Relaxed structures: amorphous Ba34Zr8Te58 oxide

A learned potential made each cell by melting and quenching, and DFT then relaxed it at 0 K.

A cell of the glass, with its volume free (Ba13O63Te22Zr3), relaxed in r2SCAN+rVV10:
101
Lattice="12.3171 0 0 0 12.3171 0 0 0 12.3171" pbc="T T T"
O 11.074 9.641 0.024
O 5.013 8.113 0.41
Ba 2.138 4.612 0.613
O 2.379 7.343 0.554
Te 12.296 8.303 0.649
Te 5.178 12.278 0.634
O 8.506 9.873 0.707
Te 10.35 3.162 0.758
O 8.507 2.694 0.957
Zr 6.427 9.4 1.039
Ba 6.666 4.861 1.458
O 1.149 9.493 1.592
O 4.847 10.688 1.744
O 7.652 0.168 1.776
O 7.175 7.465 1.915
O 12.295 4.926 2.085
O 11.196 7.849 2.203
O 5.338 2.755 2.304
O 2.461 2.884 2.695
O 4.056 5.162 2.66
Te 8.138 1.623 2.84
O 9.958 1.135 2.896
Ba 9.526 10.737 2.95
Ba 3.25 7.616 2.959
Te 1.195 11.122 2.961
O 7.046 9.736 3.078
Zr 11.492 6.138 3.327
O 9.851 4.378 3.387
Te 4.062 3.451 3.487
Ba 0 2.632 3.732
O 11.944 10.465 3.679
O 7.396 5.657 3.835
Te 7.25 7.862 3.768
O 2.454 10.181 3.98
O 0.917 6.961 4.172
O 5.445 7.876 4.201
Ba 5.08 11.042 4.36
O 1.049 0.292 4.476
O 7.735 0.401 4.561
O 9.839 6.699 4.613
Te 8.874 5.072 4.851
O 12.039 4.815 5.1
O 5.151 1.128 5.445
O 7.198 3.166 5.375
Te 1.323 5.623 5.666
O 2.143 2.535 5.775
Ba 0.562 9.207 5.846
Te 6.894 1.455 5.989
Te 1.436 0.535 6.356
O 12.126 1.646 6.62
O 6.818 5.958 6.716
O 0.611 6.842 6.861
O 5.151 10.323 6.871
O 3.881 6.085 6.97
Te 5.404 7.138 6.96
Te 10.443 0.673 7.131
O 0.289 11.482 7.075
O 9.558 2.294 7.204
Te 3.046 3.292 7.321
O 10.681 9.078 7.373
O 1.55 4.437 7.567
O 2.64 9.107 7.797
Te 10.355 7.31 7.867
Te 3.69 10.641 8.02
Ba 8.072 4.345 8.262
O 2.329 1.929 8.415
Ba 7.22 9.712 8.739
O 10.726 0.465 8.948
O 5.71 7.43 8.871
O 6.143 2.699 9.001
O 8.857 7.542 8.952
O 7.472 0.087 9.101
Ba 1.994 6.676 9.083
Te 5.791 0.844 9.296
O 11.608 7.355 9.342
O 3.762 4.477 9.406
O 10.366 4.819 9.432
Ba 12.21 2.717 9.505
Ba 11.972 10.416 9.56
O 4.687 10.51 9.594
O 1.175 0.042 10.34
O 6.524 5.182 10.303
O 9.258 10.174 10.389
O 3.729 7.908 10.498
Te 2.758 0.908 10.645
Te 5.059 3.987 10.638
Te 10.95 5.9 10.824
Zr 5.566 7.118 10.881
O 0.309 5.099 10.955
O 1.252 8.932 11.084
O 5.891 1.124 11.167
O 7.173 8.395 11.334
O 2.07 2.43 11.437
Ba 8.663 0.251 11.462
O 10.611 2.121 11.566
Te 9.174 8.797 11.63
O 4.605 5.464 11.861
Te 2.979 8.885 11.937
O 6.242 11.029 11.995
O 3.363 12.162 12.24
O 9.873 4.796 12.266

A cell of the glass, with its volume free (Ba13O63Te22Zr3), relaxed in r2SCAN+rVV10:
101
Lattice="12.0937 0 0 0 12.0937 0 0 0 12.0937" pbc="T T T"
Ba 9.295 5.702 0.32
Te 3.928 1.437 0.497
O 0.606 6.158 0.585
O 7.709 8.075 0.62
O 2.789 8.347 0.602
O 8.919 10.912 0.594
Ba 3.089 5.456 0.875
O 10.56 8.085 0.864
O 5.418 6.67 1.049
Zr 6.764 11.281 1.01
O 5.239 9.568 1.137
O 11.985 11.844 1.583
Te 3.405 9.662 1.714
Zr 9.047 9.056 2.029
O 8.348 3.681 2.12
O 7.449 0.83 2.172
Ba 10.191 1.67 2.332
Te 6.509 3.519 2.276
O 10.73 5.667 2.531
O 5.163 11.849 2.486
O 7.429 10.142 2.575
O 0.596 2.843 2.775
O 3.426 3.514 2.78
Te 0.311 10.527 2.832
Te 0.415 5.547 3.047
O 10.59 10.027 3.185
O 6.342 5.042 3.332
O 3.509 8.707 3.345
O 8.765 7.748 3.418
O 0.863 7.386 3.516
Ba 6.127 7.892 3.468
Te 2.21 2.289 3.55
Te 6.289 0.444 3.81
O 6.235 2.428 3.877
O 0.709 11.798 4.124
Ba 8.965 5.138 4.398
O 11.844 5.195 4.822
O 2.397 5.662 4.786
O 4.582 0.593 4.929
O 9.535 2.768 4.862
O 10.185 0.287 4.97
Ba 10.873 7.994 4.979
Zr 2.428 7.796 5.064
O 1.039 9.433 5.209
O 2.087 3.072 5.283
Ba 4.761 4.353 5.421
O 4.469 7.133 5.433
Te 11.143 1.995 5.545
Te 8.974 11.069 5.689
O 6.289 9.233 5.869
Te 1.551 11.168 6.109
Te 1.388 4.951 6.266
O 0.342 0.504 6.534
O 7.333 5.358 6.532
O 1.225 6.936 6.643
O 3.419 9.09 6.68
O 10.183 10.051 6.673
Te 5.077 0.327 6.85
Te 5.117 8.262 6.915
O 5.282 2.175 7.015
O 9.759 6.792 6.971
O 8.345 0.04 7.065
O 10.709 2.455 7.292
O 3.033 4.744 7.264
Ba 7.815 2.71 7.568
O 3.418 0.253 7.702
O 1.006 10.417 7.775
Te 8.195 6.324 7.903
Ba 11.586 8.385 8.389
Ba 10.923 0.097 8.549
O 5.424 9.793 8.719
O 8.937 4.899 8.816
Ba 3.3 2.673 8.915
O 6.145 0.39 9.036
O 5.764 4.142 9.097
Te 2.863 6.426 9.152
Te 6.926 10.811 9.278
Ba 11.36 4.103 9.425
Ba 2.923 10.348 9.525
O 9.196 1.978 9.554
O 1.749 5.031 9.673
O 0.734 1.833 9.826
O 1.797 7.826 9.875
O 10.022 10.179 10.029
O 11.079 6.8 10.544
O 4.145 6.102 10.58
O 0.628 11.281 10.749
Te 5.873 4.653 10.844
O 6.947 6.285 10.809
O 6.612 10.591 11.123
O 7.615 3.696 11.241
O 2.867 0.474 11.274
Te 8.781 2.14 11.333
O 10.661 0.546 11.439
Te 0.777 0.925 11.449
O 3.791 3.032 11.643
Te 10.598 10.712 11.715
O 10.227 3.213 11.841
Te 0.028 7.696 11.835
Te 6.053 7.821 11.84
O 5.583 0.804 12.07

A cell of the glass, with its volume free (Ba13O63Te22Zr3), relaxed in r2SCAN+rVV10:
101
Lattice="12.1845 0 0 0 12.1845 0 0 0 12.1845" pbc="T T T"
O 7.31 10.888 0.346
O 12.128 0.914 0.41
O 11.517 3.745 0.54
Ba 2.6 1.943 0.629
Te 6.39 5.972 0.625
Te 10.899 7.818 0.706
Ba 6.837 1.256 0.834
O 9.908 9.312 1.063
Te 4.312 8.785 1.16
O 7.361 7.378 1.263
O 7.922 4.099 1.423
O 2.822 4.653 1.368
Te 11.253 2.162 1.652
O 4.821 2.806 1.745
Ba 0.96 10.646 1.699
O 3.457 7.431 2.193
O 11.993 7.776 2.287
O 0.675 2.529 2.495
O 3.467 9.965 2.481
Te 4.192 4.307 2.626
Ba 7.777 9.677 2.625
O 5.755 11.817 2.664
O 2.889 0.425 2.928
O 8.937 12.052 2.945
Te 8.546 3.48 3.071
O 10.407 3.942 3.087
Ba 0.627 5.123 3.063
O 11.684 0.205 3.373
Te 4.282 11.684 3.761
O 10.56 9.87 3.868
O 3.038 3.666 3.968
O 1.321 9.645 3.986
O 8.283 5.146 4.051
Zr 2.947 8.412 4.136
O 5.323 8.692 4.066
O 6.537 3.058 4.282
Te 10.181 11.699 4.257
O 10.764 6.63 4.417
Zr 11.963 8.39 4.358
O 1.481 7.147 4.546
Ba 1.323 1.587 4.789
O 4.842 1.034 5.014
Te 5.979 7.193 4.977
Te 6.832 1.404 5.173
O 4.226 6.535 5.246
Te 9.737 5.393 5.346
O 7.939 10.115 5.49
O 8.986 2.043 5.584
O 0.156 4.091 5.562
O 3.153 9.222 6.055
Ba 4.6 3.838 6.184
O 8.791 6.599 6.36
O 11.695 8.663 6.409
O 6.138 7.876 6.713
O 6.492 2.286 6.824
Te 6.631 10.229 6.794
O 2.244 2.94 6.963
O 11.195 1.186 7.142
Te 1.187 4.49 7.059
Te 3.294 10.823 7.118
O 7 12.062 7.217
Te 9.823 2.455 7.255
O 1.532 11.339 7.435
Te 11.608 7.415 7.832
Ba 3.665 7.319 7.863
Ba 9.943 11.043 7.884
O 7.619 9.642 8.283
O 8.701 1.498 8.442
O 0.036 3.906 8.414
O 5.704 5.493 8.485
O 1.138 7.649 8.527
Zr 6.497 1.369 8.695
Ba 7.889 6.993 8.682
O 3.528 9.819 8.692
O 4.544 0.277 8.841
O 4.853 2.861 8.755
Ba 1.272 1.38 8.917
O 10.622 8.52 8.937
O 8.96 4.574 9.177
O 3.175 5.16 9.375
Te 4.857 4.431 9.784
Ba 1.045 9.844 9.954
O 11.514 12.025 10.028
O 6.877 12.019 10.102
O 7.019 2.799 10.327
O 9.263 10.742 10.434
Te 4.291 11.664 10.557
Te 11.846 3.889 10.744
O 2.44 11.961 10.74
Te 8.485 3.876 10.801
Te 7.456 10.353 10.772
O 1.406 3.272 10.883
O 12.055 5.705 10.904
O 7.42 5.546 11.174
O 4.724 0.969 11.582
Te 10.543 11.931 11.636
O 9.475 1.257 11.694
Ba 2.249 6.382 11.686
O 5.054 6.978 11.873
O 0.124 8.625 11.97
O 2.97 9.039 12.086

A cell of the glass, with its volume free (Ba13O63Te22Zr3), relaxed in r2SCAN+rVV10:
101
Lattice="12.4583 0 0 0 12.4583 0 0 0 12.4583" pbc="T T T"
O 12.269 6.298 0.057
O 4.128 0.573 0.258
O 8.332 3.637 0.274
O 11.142 3.715 0.307
Zr 6.98 5.423 0.335
O 5.823 10.414 0.324
Te 0.139 12.317 0.597
O 5.675 3.814 1.033
O 1.262 10.924 0.976
O 10.848 11.494 0.986
Ba 6.893 1.544 1.065
Ba 10.34 8.317 1.066
O 9.029 5.832 1.196
O 5.222 6.154 1.417
Te 4.052 11.57 1.442
O 9.68 1.621 1.578
Te 9.627 3.996 1.575
O 3.006 4.168 1.736
Te 0.847 6.461 1.999
O 0.203 8.17 2.222
O 7.954 8.675 2.178
O 8.293 11.828 2.236
O 0.033 0.651 2.275
Te 10.002 0.036 2.544
Te 4.672 4.499 2.478
O 5.44 12.144 2.552
O 2.931 0.235 2.691
O 11.888 5.441 2.692
O 5.017 2.369 2.988
Ba 0.841 3.038 3.04
Te 7.495 7.096 3.034
O 7.761 3.844 3.125
O 10.574 9.98 3.369
O 3.856 9.719 3.482
Ba 1.087 10.587 3.684
O 1.753 6.404 3.857
Te 4.116 1.073 4.009
Ba 6.733 10.469 4.068
O 6.214 7.845 4.179
O 8.87 7.096 4.319
O 2.818 2.327 4.529
Te 7.669 2.995 4.812
Te 3.761 8.346 4.762
O 9.458 2.482 4.928
Ba 10.454 5.147 4.959
O 0.137 1.493 5.058
Te 10.355 9.549 5.174
O 0.525 4.439 5.451
O 2.113 8.859 5.529
O 8.974 10.784 5.611
Te 1.226 6.156 5.694
O 11.798 10.623 5.725
O 2.384 12.276 5.681
O 7.773 4.5 5.9
O 12.055 7.019 5.93
O 4.844 9.099 6.115
Te 1.548 1.424 6.264
O 5.949 11.843 6.273
Ba 10.581 0.533 6.447
Ba 7.086 6.973 6.501
Te 4.57 0.04 7.308
O 0.511 0.479 7.586
Ba 1.057 10.179 7.696
O 4.649 6.837 7.806
O 6.643 8.913 8.133
O 3.896 10.928 8.148
Ba 7.898 11.178 8.169
O 9.014 8.099 8.287
Zr 4.637 8.947 8.251
O 10.544 11.093 8.453
O 9.042 1.26 8.555
O 5.767 0.426 8.751
O 2.694 8.145 8.799
O 4.659 4.329 8.906
Te 3.176 6.26 8.871
O 7.147 5.998 8.999
Te 10.454 7.36 9.209
Te 6.473 4.245 9.282
O 11.627 8.821 9.478
Ba 0.705 1.423 9.913
O 10.888 2.971 9.899
O 3.285 1.192 10.043
Zr 7.237 7.948 9.97
O 5.264 8.534 10.144
Te 10.985 10.769 10.211
O 0.326 11.209 10.24
Te 9.477 1.785 10.273
Te 4.875 0.386 10.631
O 7.796 9.832 10.591
O 10.706 0.362 10.695
O 3.52 6.217 10.695
O 9.479 7.413 10.798
O 5.746 1.965 11.024
O 6.292 4.583 11.104
O 0.982 3.864 11.287
Te 11.857 4.816 11.372
Ba 3.683 3.641 11.569
O 7.59 12.296 11.613
O 6.9 7.169 11.864
Te 7.665 10.608 12.349
Ba 4.344 8.085 12.385

A cell of the glass, with its volume free (Ba13O63Te22Zr3), relaxed in r2SCAN+rVV10:
101
Lattice="12.2731 0 0 0 12.2731 0 0 0 12.2731" pbc="T T T"
Te 6.704 7.383 0.081
O 11.328 2.737 0.247
Te 3.738 9.932 0.191
Te 9.912 9.812 0.451
O 1.511 5.093 0.804
Te 5.935 3.655 0.887
O 4.833 2.146 0.952
O 11.742 9.829 1.113
O 1.782 11.951 1.188
O 9.627 8.177 1.304
O 8.917 10.802 1.674
Ba 9.345 3.729 1.782
O 3.718 6.774 1.828
O 4.348 10.662 1.774
Ba 6.801 0.379 2.017
Ba 12.047 7.055 1.971
Te 2.87 5.156 2.173
Te 2.896 0.711 2.418
O 6.76 3.275 2.562
Zr 0.643 10.747 2.608
O 11.466 12.11 2.642
O 1.789 2.148 2.707
O 9.219 1.414 2.933
O 1.354 8.878 3.067
O 10.889 5.167 3.37
O 1.685 5.717 3.469
Ba 4.072 8.766 3.617
Ba 8.417 9.069 3.614
O 2.231 11.759 3.722
O 8.291 6.309 3.927
O 6.144 10.784 3.907
Te 10.242 0.321 4.032
O 10.581 7.777 4.15
Ba 0.473 3.602 4.586
Te 9.953 6.063 4.728
O 0.025 10.375 4.662
O 11.537 1.389 4.81
Ba 6.365 4.605 4.825
O 9.124 3.845 5.051
Te 0.676 8.638 5.089
O 6.083 7.929 5.338
O 5.521 0.63 5.643
O 2.426 9.02 5.635
Te 6.101 11.032 5.764
O 2.485 2.62 5.922
O 7.994 10.917 5.865
O 4.082 5.066 5.995
Ba 1.396 0.187 6.092
O 9.005 1.267 6.154
Te 7.419 7.723 6.679
Te 9.192 3.052 6.76
O 6.57 2.893 6.882
O 11.811 8.73 6.935
O 11.116 3.304 7.019
O 1.482 5.052 6.981
O 7.354 5.884 6.966
Te 3.031 3.993 7.101
O 11.148 11.774 7.325
Te 5.664 1.421 7.525
Ba 3.793 7.713 7.524
Zr 9.008 11.898 7.587
O 6.765 12.148 7.707
O 1.269 10.518 7.807
O 9.507 9.947 7.941
Ba 11.662 5.913 8.107
O 6.377 8.287 8.094
Te 11.459 10.081 8.251
O 4.014 10.228 8.482
O 9.832 1.651 8.603
O 2.715 0.433 8.697
Te 11.687 1.951 8.674
O 4.171 5.568 8.952
Te 2.472 10.929 9.241
Ba 6.999 4.737 9.322
O 6.665 1.895 9.467
O 8.517 11.898 9.591
O 11.847 3.518 9.705
O 9.496 5.637 9.685
O 2.325 8.194 9.734
O 11.713 8.076 9.872
Ba 6.402 10.2 9.894
O 11.635 0.766 10.349
O 0.886 5.895 10.356
O 2.445 3.929 10.584
Te 8.004 1.159 10.662
Te 3.764 5.34 10.742
Ba 3.859 1.625 10.819
Te 0.962 7.702 10.865
O 5.034 3.959 10.979
O 5.841 6.547 10.952
Te 9.77 6.554 11.282
O 4.136 11.289 11.266
O 7.837 8.475 11.364
Zr 0.551 4.098 11.484
O 6.888 0.082 11.663
O 1.368 2.043 11.773
O 11.052 5.384 12.135
O 5.333 8.978 12.103
Te 12.111 1.054 12.191
O 7.392 2.915 12.207
O 8.223 5.854 12.198

A cell of the glass, with its volume free (Ba13O63Te22Zr3), relaxed in r2SCAN+rVV10:
101
Lattice="12.3092 0 0 0 12.3092 0 0 0 12.3092" pbc="T T T"
Ba 7.057 5.142 0.029
Te 1.29 5.359 0.022
O 9.562 10.165 0.186
O 9.684 5.422 0.265
Ba 0.459 1.732 0.53
Ba 10.769 7.845 0.59
O 2.135 3.794 0.674
Te 5.266 1.485 0.799
O 5.206 3.312 1.136
O 2.618 6.322 1.2
O 7.009 1.214 1.313
O 0.037 5.694 1.364
O 7.476 8.7 1.553
O 10.854 3.171 1.72
Zr 3.812 4.78 1.757
O 5.451 5.826 1.937
Te 10.21 4.851 2.101
O 0.34 8.471 2.256
O 5.079 10.842 2.267
O 8.453 4.269 2.546
O 4.555 1.264 2.647
O 11.16 12.215 2.639
Te 1.459 9.849 2.722
Te 8.484 9.833 2.706
Ba 9.082 1.481 2.872
Ba 5.121 8.133 2.944
O 9.825 8.605 2.999
O 1.289 0.882 3.407
O 3.421 4.453 3.615
O 2.684 8.812 3.638
Te 5.275 12.049 3.672
Ba 6.289 3.943 3.82
Ba 1.283 6.28 3.882
O 7.378 9.151 4.101
Te 12.102 0.169 4.216
O 0.57 10.501 4.301
O 11.231 2.171 4.414
O 11.006 5.008 4.391
O 3.743 11.744 4.644
Ba 8.883 6.86 4.896
O 6.404 6.248 5.012
Ba 2.812 2.209 5.088
O 8.111 2.255 5.222
O 8.745 11.32 5.215
O 5.38 1.803 5.26
Te 11.361 3.612 5.637
O 0.88 3.953 5.683
O 4.216 7.704 5.773
O 0.81 7.912 5.959
Te 7.409 10.254 5.985
Ba 2.95 9.873 6.316
Te 5.116 6.192 6.384
Te 11.662 8.941 6.368
Te 6.771 1.979 6.512
O 8.527 8.906 6.635
O 6.469 3.798 6.852
O 9.261 5.727 7.186
O 12.087 1.711 7.267
O 0.033 10.409 7.288
Ba 10.103 12.263 7.572
O 7.558 11.34 7.672
O 6.032 6.897 7.846
O 2.521 1.921 7.918
O 5.01 10.227 8.043
Te 8.944 4.121 8.063
O 11.166 7.997 8.062
Te 0.843 2.617 8.5
O 4.83 0.629 8.623
O 1.722 8.517 8.669
O 2.438 11.206 8.718
O 10.685 3.889 8.894
Ba 8.435 7.66 8.941
Te 6.093 11.339 9.05
O 8.765 1.595 9.219
Te 12.286 7.069 9.343
Zr 3.088 0.654 9.632
Te 1.202 10.079 9.591
O 8.356 4.887 9.697
Ba 4.485 7.833 9.742
Te 5.085 3.375 9.817
O 10.008 10.858 9.788
O 0.909 1.351 9.898
O 6.608 9.462 9.897
O 10.727 6.432 10.248
O 3.667 2.434 10.624
O 4.856 5.019 10.663
O 0.024 8.392 10.667
Zr 10.339 4.427 10.872
O 4.584 11.548 10.865
Te 8.307 1.382 10.991
O 6.379 2.568 11.005
O 2.561 9.496 10.955
O 12.191 4.058 11.436
Te 10.744 11.144 11.447
O 7.427 7.643 11.477
O 9.045 2.965 11.645
O 2.24 12.143 11.582
O 10.167 0.629 11.747
Te 6.893 9.386 11.886
Te 3.463 10.736 12.136
O 5.021 9.001 12.165
